Relaxed structures from a DFT study of these cases:
- I in place of one Co atom 0.1 Å below the Co/Si-terminated CoSi(100) surface
- I in place of one Co atom 3.0 Å below the Co/Si-terminated CoSi(100) surface

They can include metastable forms, forms that only their symmetry keeps from distorting, and reference structures, such as a clean host or a free molecule. Many lattices were held, and may come from another functional. Learned potentials proposed many of the starting structures, and made any amorphous part.

A slab (39 Co, 1 I and 40 Si atoms), relaxed in rev-vdW-DF2 with the first 24 atoms held:
80
Lattice="8.833 0 0 0 8.833 0 0 0 23.3" pbc="T T F"
Co 3.776 1.568 5.5
Co 8.193 1.568 5.5
Co 3.776 5.985 5.5
Co 8.193 5.985 5.5
Si 2.903 3.722 5.555
Si 7.319 3.722 5.555
Si 2.903 8.139 5.555
Si 7.319 8.139 5.555
Si 1.514 1.514 6.374
Si 5.93 1.514 6.374
Co 0.64 3.776 6.428
Co 5.056 3.776 6.428
Si 1.514 5.93 6.374
Si 5.93 5.93 6.374
Co 0.64 8.193 6.428
Co 5.056 8.193 6.428
Co 2.848 2.848 7.708
Co 7.265 2.848 7.708
Co 2.848 7.265 7.708
Co 7.265 7.265 7.708
Si 3.722 0.695 7.763
Si 8.139 0.695 7.763
Si 3.722 5.111 7.763
Si 8.139 5.111 7.763
Co 1.575 0.633 8.631
Co 5.992 0.629 8.631
Si 0.686 2.893 8.564
Si 5.107 2.894 8.564
Co 1.573 5.046 8.633
Co 5.994 5.05 8.636
Si 0.687 7.307 8.564
Si 5.103 7.308 8.565
Co 3.776 1.557 9.917
Co 8.192 1.555 9.917
Co 3.777 5.974 9.923
Co 8.197 5.97 9.93
Si 2.907 3.714 9.968
Si 7.326 3.715 9.975
Si 2.899 8.127 9.975
Si 7.313 8.121 9.975
Si 1.509 1.515 10.775
Si 5.93 1.505 10.778
Co 0.644 3.77 10.837
Co 5.062 3.764 10.823
Si 1.517 5.915 10.789
Si 5.933 5.923 10.792
Co 0.637 8.168 10.821
Co 5.053 8.177 10.835
Co 7.261 2.833 12.113
Co 2.861 2.854 12.113
Co 2.827 7.247 12.13
Co 7.268 7.242 12.132
Si 3.734 0.683 12.186
Si 8.14 0.667 12.184
Si 3.73 5.103 12.183
Si 8.158 5.081 12.243
Co 1.581 0.647 12.954
Co 5.996 0.653 13.01
Si 0.712 2.905 13.02
Si 5.124 2.899 12.991
Co 5.99 5.085 13.027
Si 0.657 7.296 12.974
Si 5.108 7.319 13.006
Co 1.569 5.024 13.091
Co 3.722 1.595 14.324
Co 8.197 1.602 14.288
Co 3.729 5.985 14.328
Si 2.958 3.745 14.434
Si 7.306 3.688 14.437
Co 8.157 5.92 14.434
Si 2.9 8.212 14.524
Si 7.279 8.16 14.554
Co 0.64 8.217 15.032
Si 1.496 1.491 15.137
Co 5.131 3.771 15.126
Si 1.587 6.174 15.1
Co 5.089 8.21 15.126
Si 5.912 1.573 15.189
Si 5.861 6.016 15.193
I 0.052 5.083 16.977

A slab (39 Co, 1 I and 40 Si atoms), relaxed in rev-vdW-DF2 with the first 24 atoms held:
80
Lattice="8.833 0 0 0 8.833 0 0 0 23.3" pbc="T T F"
Co 3.776 1.568 5.5
Co 8.193 1.568 5.5
Co 3.776 5.985 5.5
Co 8.193 5.985 5.5
Si 2.903 3.722 5.555
Si 7.319 3.722 5.555
Si 2.903 8.139 5.555
Si 7.319 8.139 5.555
Si 1.514 1.514 6.374
Si 5.93 1.514 6.374
Co 0.64 3.776 6.428
Co 5.056 3.776 6.428
Si 1.514 5.93 6.374
Si 5.93 5.93 6.374
Co 0.64 8.193 6.428
Co 5.056 8.193 6.428
Co 2.848 2.848 7.708
Co 7.265 2.848 7.708
Co 2.848 7.265 7.708
Co 7.265 7.265 7.708
Si 3.722 0.695 7.763
Si 8.139 0.695 7.763
Si 3.722 5.111 7.763
Si 8.139 5.111 7.763
Co 1.577 0.634 8.632
Co 5.991 0.631 8.633
Si 0.686 2.893 8.564
Si 5.106 2.893 8.565
Co 1.575 5.046 8.631
Co 5.993 5.051 8.633
Si 0.688 7.308 8.564
Si 5.103 7.311 8.567
Co 3.776 1.555 9.922
Co 8.192 1.556 9.919
Co 3.776 5.974 9.92
Co 8.197 5.967 9.924
Si 2.907 3.712 9.968
Si 7.322 3.711 9.975
Si 2.903 8.126 9.975
Si 7.317 8.124 9.97
Si 1.511 1.51 10.781
Si 5.93 1.505 10.789
Co 0.645 3.763 10.834
Co 5.062 3.763 10.82
Si 1.515 5.915 10.786
Si 5.929 5.925 10.785
Co 0.641 8.173 10.816
Co 5.056 8.183 10.845
Co 7.259 2.836 12.126
Co 2.852 2.854 12.117
Co 2.833 7.246 12.13
Co 7.259 7.254 12.116
Si 3.728 0.679 12.19
Si 8.137 0.676 12.186
Si 3.732 5.104 12.184
Si 8.148 5.079 12.21
Co 1.571 0.634 12.978
Co 5.994 0.661 13.049
Si 0.704 2.894 13.015
Si 5.128 2.919 12.995
Co 5.989 5.088 13.011
Si 0.675 7.304 12.966
Si 5.103 7.329 13.027
Co 1.569 5.015 13.073
Co 3.736 1.592 14.302
Co 8.204 1.611 14.314
Co 3.724 5.971 14.331
Co 8.162 5.956 14.328
Si 2.955 3.745 14.447
Si 7.371 3.752 14.513
Si 7.314 8.141 14.48
Si 2.922 8.183 14.539
Co 5.129 3.804 15.115
Si 1.514 6.127 15.119
Co 0.649 8.2 15.07
Si 1.518 1.472 15.153
Si 5.926 1.638 15.224
Si 5.904 6.014 15.165
Co 5.125 8.228 15.178
I 5.691 0.305 17.571

A slab (39 Co, 1 I and 40 Si atoms), relaxed in rev-vdW-DF2 with the first 24 atoms held:
80
Lattice="8.833 0 0 0 8.833 0 0 0 23.3" pbc="T T F"
Co 3.776 1.568 5.5
Co 8.193 1.568 5.5
Co 3.776 5.985 5.5
Co 8.193 5.985 5.5
Si 2.903 3.722 5.555
Si 7.319 3.722 5.555
Si 2.903 8.139 5.555
Si 7.319 8.139 5.555
Si 1.514 1.514 6.374
Si 5.93 1.514 6.374
Co 0.64 3.776 6.428
Co 5.056 3.776 6.428
Si 1.514 5.93 6.374
Si 5.93 5.93 6.374
Co 0.64 8.193 6.428
Co 5.056 8.193 6.428
Co 2.848 2.848 7.708
Co 7.265 2.848 7.708
Co 2.848 7.265 7.708
Co 7.265 7.265 7.708
Si 3.722 0.695 7.763
Si 8.139 0.695 7.763
Si 3.722 5.111 7.763
Si 8.139 5.111 7.763
Co 1.575 0.631 8.631
Co 5.992 0.63 8.63
Si 0.69 2.891 8.567
Si 5.104 2.895 8.565
Co 1.577 5.049 8.631
Co 5.992 5.048 8.632
Si 0.69 7.309 8.564
Si 5.104 7.309 8.567
Co 8.198 1.55 9.918
Co 3.777 1.556 9.915
Co 3.778 5.976 9.921
Co 8.197 5.97 9.919
Si 2.902 3.707 9.972
Si 7.318 3.706 9.974
Si 2.908 8.14 9.985
Si 7.318 8.122 9.973
Si 1.519 1.495 10.798
Si 5.925 1.507 10.777
Co 0.646 3.752 10.829
Co 5.052 3.757 10.841
Si 1.518 5.922 10.784
Si 5.931 5.911 10.79
Co 0.647 8.172 10.832
Co 5.057 8.18 10.83
Co 2.866 2.826 12.13
Co 7.246 2.829 12.11
Co 7.26 7.241 12.121
Co 2.847 7.267 12.128
Si 8.141 0.664 12.178
Si 3.736 5.097 12.182
Si 8.142 5.075 12.186
Si 3.75 0.715 12.265
Co 5.982 0.648 12.992
Si 0.715 2.86 12.991
Co 5.989 5.029 13.028
Co 1.586 5.054 12.984
Si 0.698 7.304 12.998
Si 5.116 7.317 12.988
Co 1.591 0.645 13.052
Si 5.045 2.836 13.058
Co 8.087 1.551 14.287
Co 3.752 5.991 14.295
Co 8.182 5.952 14.31
Si 2.958 3.732 14.444
Si 7.345 3.725 14.494
Si 7.316 8.115 14.519
Si 2.905 8.166 14.571
Si 5.833 1.566 15.108
Co 0.737 3.721 15.097
Si 1.516 5.976 15.143
Co 0.678 8.178 15.121
Co 5.098 8.191 15.095
Si 1.318 1.533 15.22
Co 5.114 3.819 15.151
Si 5.916 6.004 15.169
I 5.158 2.803 17.494

A slab (39 Co, 1 I and 40 Si atoms), relaxed in rev-vdW-DF2 with the first 24 atoms held:
80
Lattice="8.833 0 0 0 8.833 0 0 0 23.3" pbc="T T F"
Co 3.776 1.568 5.5
Co 8.193 1.568 5.5
Co 3.776 5.985 5.5
Co 8.193 5.985 5.5
Si 2.903 3.722 5.555
Si 7.319 3.722 5.555
Si 2.903 8.139 5.555
Si 7.319 8.139 5.555
Si 1.514 1.514 6.374
Si 5.93 1.514 6.374
Co 0.64 3.776 6.428
Co 5.056 3.776 6.428
Si 1.514 5.93 6.374
Si 5.93 5.93 6.374
Co 0.64 8.193 6.428
Co 5.056 8.193 6.428
Co 2.848 2.848 7.708
Co 7.265 2.848 7.708
Co 2.848 7.265 7.708
Co 7.265 7.265 7.708
Si 3.722 0.695 7.763
Si 8.139 0.695 7.763
Si 3.722 5.111 7.763
Si 8.139 5.111 7.763
Co 1.575 0.631 8.634
Co 5.992 0.629 8.631
Si 0.689 2.89 8.568
Si 5.105 2.894 8.564
Co 1.575 5.048 8.629
Co 5.994 5.048 8.631
Si 0.69 7.309 8.565
Si 5.103 7.31 8.566
Co 3.779 1.557 9.915
Co 8.199 1.553 9.925
Co 3.777 5.973 9.916
Co 8.196 5.968 9.921
Si 2.899 3.705 9.968
Si 7.317 3.707 9.977
Si 2.91 8.138 9.985
Si 7.319 8.125 9.972
Si 1.523 1.493 10.804
Si 5.928 1.506 10.779
Co 0.645 3.75 10.837
Co 5.053 3.756 10.83
Si 1.516 5.918 10.78
Si 5.927 5.92 10.785
Co 0.647 8.178 10.834
Co 5.054 8.186 10.835
Co 2.861 2.827 12.132
Co 7.24 2.83 12.123
Co 2.841 7.253 12.121
Co 7.261 7.253 12.116
Si 8.138 0.667 12.181
Si 3.734 5.094 12.172
Si 8.142 5.081 12.19
Si 3.758 0.713 12.273
Co 5.969 0.647 13.017
Si 0.714 2.866 13.003
Si 5.042 2.85 13.026
Co 1.573 5.053 12.986
Co 6.002 5.061 13.006
Si 0.685 7.303 12.984
Si 5.112 7.329 13.012
Co 1.622 0.646 13.079
Co 8.108 1.556 14.28
Co 3.757 5.961 14.279
Co 8.148 5.98 14.322
Si 2.936 3.703 14.446
Si 7.329 3.735 14.526
Si 2.88 8.072 14.507
Si 7.293 8.146 14.513
Si 5.835 1.635 15.091
Co 0.721 3.73 15.111
Co 5.088 3.803 15.081
Si 1.505 5.97 15.147
Co 0.667 8.173 15.099
Si 1.316 1.534 15.241
Si 5.894 6.008 15.157
Co 5.072 8.262 15.183
I 3.935 0.04 17.345

A slab (39 Co, 1 I and 40 Si atoms), relaxed in rev-vdW-DF2 with the first 24 atoms held:
80
Lattice="8.833 0 0 0 8.833 0 0 0 23.3" pbc="T T F"
Co 3.776 1.568 5.5
Co 8.193 1.568 5.5
Co 3.776 5.985 5.5
Co 8.193 5.985 5.5
Si 2.903 3.722 5.555
Si 7.319 3.722 5.555
Si 2.903 8.139 5.555
Si 7.319 8.139 5.555
Si 1.514 1.514 6.374
Si 5.93 1.514 6.374
Co 0.64 3.776 6.428
Co 5.056 3.776 6.428
Si 1.514 5.93 6.374
Si 5.93 5.93 6.374
Co 0.64 8.193 6.428
Co 5.056 8.193 6.428
Co 2.848 2.848 7.708
Co 7.265 2.848 7.708
Co 2.848 7.265 7.708
Co 7.265 7.265 7.708
Si 3.722 0.695 7.763
Si 8.139 0.695 7.763
Si 3.722 5.111 7.763
Si 8.139 5.111 7.763
Co 1.571 0.631 8.63
Co 5.982 0.652 8.623
Si 0.691 2.893 8.567
Si 5.105 2.904 8.57
Co 6.001 5.05 8.646
Si 0.683 7.308 8.58
Si 5.106 7.309 8.554
Co 1.564 5.048 8.652
Co 3.793 1.554 9.928
Co 8.198 1.567 9.92
Co 3.802 5.969 9.9
Si 2.913 8.134 9.927
Si 7.286 8.101 9.92
Si 2.922 3.724 9.98
Si 7.317 3.716 9.981
Co 8.185 5.963 9.959
Si 1.594 1.493 10.775
Si 5.943 1.502 10.812
Co 5.064 3.781 10.839
Si 1.473 5.918 10.82
Si 5.962 5.974 10.838
Co 5.07 8.185 10.842
Co 0.679 3.709 10.858
Co 0.569 8.198 10.905
Co 2.87 7.245 11.981
Co 2.886 2.86 12.149
Si 3.751 0.704 12.243
Si 8.388 1.095 12.172
Co 7.208 2.913 12.162
Si 8.194 4.962 12.233
Si 3.753 5.107 12.213
I 7.647 7.6 12.862
Co 6.034 0.689 13.04
Si 5.101 2.941 13.043
Co 6.003 5.11 13.038
Si 4.918 7.364 13.044
Co 1.649 0.678 13.091
Co 1.63 5.052 13.068
Si 0.825 2.941 13.161
Si 1.496 7.242 13.636
Co 3.771 1.616 14.396
Co 8.181 1.631 14.413
Co 8.287 5.915 14.425
Co 3.654 6.07 14.397
Si 2.913 3.787 14.666
Si 7.334 3.768 14.651
Si 5.931 1.639 15.208
Co 5.118 3.836 15.158
Si 5.915 6.031 15.203
Co 5.186 8.227 15.175
Si 1.521 1.595 15.326
Co 0.716 3.752 15.277
Si 3.006 8.366 15.35
Co 0.765 8.218 15.453
Si 1.477 5.87 15.642
Si 7.358 8.387 15.701

A slab (39 Co, 1 I and 40 Si atoms), relaxed in rev-vdW-DF2 with the first 24 atoms held:
80
Lattice="8.833 0 0 0 8.833 0 0 0 23.3" pbc="T T F"
Co 3.776 1.568 5.5
Co 8.193 1.568 5.5
Co 3.776 5.985 5.5
Co 8.193 5.985 5.5
Si 2.903 3.722 5.555
Si 7.319 3.722 5.555
Si 2.903 8.139 5.555
Si 7.319 8.139 5.555
Si 1.514 1.514 6.374
Si 5.93 1.514 6.374
Co 0.64 3.776 6.428
Co 5.056 3.776 6.428
Si 1.514 5.93 6.374
Si 5.93 5.93 6.374
Co 0.64 8.193 6.428
Co 5.056 8.193 6.428
Co 2.848 2.848 7.708
Co 7.265 2.848 7.708
Co 2.848 7.265 7.708
Co 7.265 7.265 7.708
Si 3.722 0.695 7.763
Si 8.139 0.695 7.763
Si 3.722 5.111 7.763
Si 8.139 5.111 7.763
Co 1.571 0.627 8.64
Co 6 0.638 8.626
Si 0.689 2.891 8.559
Si 5.106 2.9 8.565
Co 1.573 5.053 8.633
Co 5.997 5.055 8.645
Si 0.68 7.32 8.573
Si 5.11 7.314 8.558
Co 3.785 1.559 9.912
Co 8.199 1.559 9.919
Co 3.793 5.985 9.912
Co 8.184 5.987 9.927
Si 2.91 3.717 9.978
Si 7.31 3.703 9.959
Si 2.912 8.135 9.962
Si 7.28 8.089 10.043
Si 1.525 1.499 10.792
Si 5.933 1.491 10.788
Co 0.649 3.746 10.798
Co 5.061 3.756 10.832
Si 1.491 5.93 10.774
Si 5.969 5.985 10.833
Co 5.077 8.178 10.787
Co 0.577 8.204 10.879
Co 2.858 2.825 12.118
Co 7.26 2.854 12.097
Si 8.138 5.09 12.109
Co 2.81 7.245 12.065
Si 3.779 0.638 12.204
Si 3.768 5.137 12.164
Si 8.155 0.736 12.253
Co 1.566 0.686 13.044
Co 6.021 0.739 13.016
Si 0.678 2.919 12.978
Si 5.089 2.885 13.012
Co 6.027 4.957 12.981
Co 1.6 5.059 12.976
Si 0.712 7.367 13.02
I 6.182 7.245 13.744
Co 8.255 5.988 14.168
Si 2.972 8.052 14.232
Co 3.707 5.939 14.29
Co 3.746 1.527 14.352
Co 8.128 1.646 14.398
Si 2.886 3.713 14.485
Si 7.263 3.816 14.666
Co 0.67 3.839 15.068
Si 1.485 1.7 15.228
Co 5.043 3.836 15.176
Si 1.505 5.997 15.172
Co 0.809 8.236 15.241
Si 5.861 1.672 15.264
Co 4.866 8.115 15.621
Si 7.439 8.726 15.825
Si 4.935 5.847 16.183
Si 2.819 0.05 16.461

A slab (39 Co, 1 I and 40 Si atoms), relaxed in rev-vdW-DF2 with the first 24 atoms held:
80
Lattice="8.833 0 0 0 8.833 0 0 0 23.3" pbc="T T F"
Co 3.776 1.568 5.5
Co 8.193 1.568 5.5
Co 3.776 5.985 5.5
Co 8.193 5.985 5.5
Si 2.903 3.722 5.555
Si 7.319 3.722 5.555
Si 2.903 8.139 5.555
Si 7.319 8.139 5.555
Si 1.514 1.514 6.374
Si 5.93 1.514 6.374
Co 0.64 3.776 6.428
Co 5.056 3.776 6.428
Si 1.514 5.93 6.374
Si 5.93 5.93 6.374
Co 0.64 8.193 6.428
Co 5.056 8.193 6.428
Co 2.848 2.848 7.708
Co 7.265 2.848 7.708
Co 2.848 7.265 7.708
Co 7.265 7.265 7.708
Si 3.722 0.695 7.763
Si 8.139 0.695 7.763
Si 3.722 5.111 7.763
Si 8.139 5.111 7.763
Co 1.574 0.628 8.641
Co 5.996 0.627 8.631
Si 0.687 2.894 8.567
Si 5.107 2.897 8.567
Co 1.569 5.052 8.639
Co 6.001 5.055 8.639
Si 0.686 7.32 8.567
Si 5.106 7.308 8.558
Co 3.786 1.55 9.916
Co 8.203 1.551 9.923
Co 3.784 5.982 9.911
Co 8.188 6 9.926
Si 2.905 3.711 9.969
Si 7.319 3.707 9.96
Si 2.908 8.13 9.976
Si 7.287 8.098 10.029
Si 1.513 1.499 10.792
Si 5.934 1.492 10.787
Co 0.633 3.774 10.832
Co 5.059 3.777 10.824
Si 1.511 5.939 10.787
Si 5.984 5.993 10.806
Co 5.081 8.157 10.841
Co 0.602 8.18 10.87
Co 2.849 2.83 12.107
Co 7.256 2.852 12.087
Si 8.115 5.199 12.126
Co 2.846 7.259 12.115
Si 8.112 0.622 12.234
Si 3.752 0.671 12.195
Si 3.713 5.099 12.159
Co 5.985 5.089 12.925
Co 1.606 0.637 13.033
Co 5.994 0.666 12.976
Si 0.709 2.903 12.978
Si 5.109 2.882 12.986
Co 1.574 5.045 13.011
Si 0.714 7.333 13.019
Si 5.293 7.302 12.978
Co 3.758 1.564 14.324
Co 8.217 1.616 14.258
Si 7.341 3.838 14.267
Co 3.724 5.957 14.267
Co 8.164 6.027 14.275
Si 2.978 8.125 14.53
Si 2.906 3.719 14.575
Si 5.962 1.483 15.119
Co 5.178 3.708 15.138
Si 5.819 5.862 15.104
Co 5.195 8.094 15.093
Co 0.748 8.206 15.107
Si 1.517 1.585 15.177
Co 0.614 3.762 15.16
Si 1.521 5.936 15.179
Si 7.557 2.854 16.402
I 7.57 7.603 16.497

A slab (39 Co, 1 I and 40 Si atoms), relaxed in rev-vdW-DF2 with the first 24 atoms held:
80
Lattice="8.833 0 0 0 8.833 0 0 0 23.3" pbc="T T F"
Co 3.776 1.568 5.5
Co 8.193 1.568 5.5
Co 3.776 5.985 5.5
Co 8.193 5.985 5.5
Si 2.903 3.722 5.555
Si 7.319 3.722 5.555
Si 2.903 8.139 5.555
Si 7.319 8.139 5.555
Si 1.514 1.514 6.374
Si 5.93 1.514 6.374
Co 0.64 3.776 6.428
Co 5.056 3.776 6.428
Si 1.514 5.93 6.374
Si 5.93 5.93 6.374
Co 0.64 8.193 6.428
Co 5.056 8.193 6.428
Co 2.848 2.848 7.708
Co 7.265 2.848 7.708
Co 2.848 7.265 7.708
Co 7.265 7.265 7.708
Si 3.722 0.695 7.763
Si 8.139 0.695 7.763
Si 3.722 5.111 7.763
Si 8.139 5.111 7.763
Co 1.574 0.64 8.644
Si 0.685 2.896 8.566
Si 5.105 2.878 8.561
Co 5.986 5.024 8.6
Co 1.584 5.056 8.641
Si 0.698 7.32 8.574
Si 5.105 7.31 8.557
Co 5.982 0.604 8.678
Co 3.784 1.544 9.93
Co 8.18 1.558 9.923
Co 3.824 6.008 9.93
Co 8.205 5.953 9.908
Si 7.35 8.133 9.949
Si 2.894 3.718 9.959
Si 7.313 3.694 9.974
Si 2.953 8.167 9.995
Si 5.989 5.836 10.715
Si 1.469 1.52 10.795
Si 5.891 1.487 10.822
Co 0.627 3.773 10.837
Co 5.044 3.758 10.844
Si 1.5 5.928 10.794
Co 0.636 8.191 10.84
Co 7.288 7.239 12.03
Si 3.674 0.765 12.104
Co 2.798 2.866 12.109
Co 7.258 2.858 12.134
Co 2.803 7.288 12.071
Si 8.158 0.696 12.236
Si 3.661 5.054 12.187
Si 8.149 5.093 12.25
Co 1.563 0.651 13.041
Co 6.033 0.769 13.047
Si 0.653 2.927 13.035
I 5.101 7.416 12.966
Si 5.118 2.942 13.052
Co 6.001 5.043 13.085
Co 1.542 5.112 13.056
Si 0.687 7.349 13.059
Co 3.745 1.535 14.276
Si 2.856 3.623 14.348
Co 8.133 1.633 14.374
Co 3.679 6.01 14.405
Co 8.123 6.055 14.373
Si 7.296 3.798 14.691
Si 2.836 8.226 14.83
Si 7.31 8.256 14.89
Si 1.473 1.58 15.217
Co 0.76 3.789 15.21
Co 4.978 3.831 15.23
Co 0.657 8.254 15.185
Co 5.098 8.27 15.23
Si 5.866 1.654 15.287
Si 1.436 6.074 15.287
Si 5.901 5.971 15.386
Si 3.099 4.698 16.453

A slab (39 Co, 1 I and 40 Si atoms), relaxed in rev-vdW-DF2 with the first 24 atoms held:
80
Lattice="8.833 0 0 0 8.833 0 0 0 23.3" pbc="T T F"
Co 3.776 1.568 5.5
Co 8.193 1.568 5.5
Co 3.776 5.985 5.5
Co 8.193 5.985 5.5
Si 2.903 3.722 5.555
Si 7.319 3.722 5.555
Si 2.903 8.139 5.555
Si 7.319 8.139 5.555
Si 1.514 1.514 6.374
Si 5.93 1.514 6.374
Co 0.64 3.776 6.428
Co 5.056 3.776 6.428
Si 1.514 5.93 6.374
Si 5.93 5.93 6.374
Co 0.64 8.193 6.428
Co 5.056 8.193 6.428
Co 2.848 2.848 7.708
Co 7.265 2.848 7.708
Co 2.848 7.265 7.708
Co 7.265 7.265 7.708
Si 3.722 0.695 7.763
Si 8.139 0.695 7.763
Si 3.722 5.111 7.763
Si 8.139 5.111 7.763
Si 5.098 7.289 8.492
Co 1.54 0.67 8.621
Si 0.688 2.891 8.565
Si 5.083 2.871 8.556
Co 5.978 5.024 8.628
Co 1.588 5.051 8.646
Si 0.704 7.297 8.555
Co 5.989 0.598 8.69
Si 7.372 3.643 9.936
Co 8.239 5.923 9.93
Co 3.847 6.014 9.946
Si 7.481 8.118 9.901
Si 2.789 8.166 9.947
Co 3.745 1.545 9.971
Co 8.189 1.526 9.955
Si 2.885 3.723 9.989
Si 1.482 1.533 10.84
Si 5.919 1.605 10.794
Co 0.655 3.756 10.843
Si 6.143 5.582 10.812
Si 1.534 5.912 10.826
Co 5 3.723 10.875
Co 0.655 8.196 10.892
I 5.101 7.844 11.597
Co 7.333 7.158 12.112
Co 7.275 2.825 12.15
Co 2.789 2.959 12.187
Co 2.784 7.277 12.153
Si 8.123 0.67 12.328
Si 3.597 0.935 12.306
Si 8.224 5.03 12.289
Si 3.757 5.111 12.304
Co 1.529 0.712 13.107
Si 0.667 2.939 13.079
Si 5.121 2.913 13.128
Co 6.071 4.947 13.068
Co 1.587 5.115 13.093
Si 0.683 7.376 13.096
Co 5.988 0.723 13.151
Si 6.033 6.874 14.102
Co 8.178 6.072 14.341
Co 3.737 1.625 14.448
Co 3.759 6.055 14.387
Co 8.131 1.66 14.456
Si 2.947 8.208 14.545
Si 2.89 3.805 14.625
Si 7.275 3.829 14.756
Co 0.675 3.871 15.171
Si 1.5 6.079 15.239
Co 0.723 8.287 15.198
Si 1.482 1.675 15.266
Co 5.059 3.891 15.289
Si 7.345 8.479 15.347
Si 5.859 1.681 15.377
Co 5.085 8.23 15.464
Si 5.012 5.979 16.265
